Relaxed surfaces of NpPd2Si2 (I4/mmm)

Miller indices refer to the conventional cell with roughly a = 4.2 Å, c = 10.1 Å. A slab's termination, or an adsorbate's site, needn't be the most stable one. Unless it was free, the lattice is the bulk crystal's, which may come from another functional.

A (101) slab with H added as an adsorbate (HNp4Pd8Si8, net moment 16 μB), relaxed in RPBE with the first 10 atoms held:
21
Lattice="2.0617 5.554 0 -8.2469 0 0 0 0 22.0399" pbc="T T F"
Pd -4.123 0.068 6.625
Pd 0 0.068 6.625
Si -6.185 1.234 6.935
Si -2.062 1.234 6.935
Si -6.185 3.435 7.82
Si -2.062 3.435 7.82
Pd -4.123 4.697 8.325
Pd 0 4.697 8.325
Np -4.123 1.542 9.288
Np 0 1.542 9.288
Pd -6.2 3.923 10.26
Pd -2.048 3.928 10.252
Si -4.126 5.222 10.725
Si 0.002 5.227 10.813
Si -6.212 1.835 11.837
Pd -4.097 3 11.971
Si -2.038 1.742 12.105
Pd -0.027 3.075 12.064
Np -5.996 5.395 13.025
Np -2.255 5.405 13.024
H -4.125 5.243 14.274

A (101) slab with H added as an adsorbate (HNp4Pd8Si8), relaxed in RPBE with the first 10 atoms held:
21
Lattice="2.0617 5.554 0 -8.2469 0 0 0 0 22.0399" pbc="T T F"
Pd -4.123 0.068 6.625
Pd 0 0.068 6.625
Si -6.185 1.234 6.935
Si -2.062 1.234 6.935
Si -6.185 3.435 7.82
Si -2.062 3.435 7.82
Pd -4.123 4.697 8.325
Pd 0 4.697 8.325
Np -4.123 1.542 9.288
Np 0 1.542 9.288
Pd -6.17 3.913 10.26
Pd -2.066 3.916 10.263
Si 0.004 5.219 10.73
Si -4.121 5.212 10.82
Si -2.079 1.824 11.849
Pd 0.023 2.999 11.979
Si -6.157 1.76 12.065
Pd -4.135 3.067 12.07
Np -1.898 5.401 13.005
Np 1.902 5.411 13.007
H 0.005 5.154 14.189
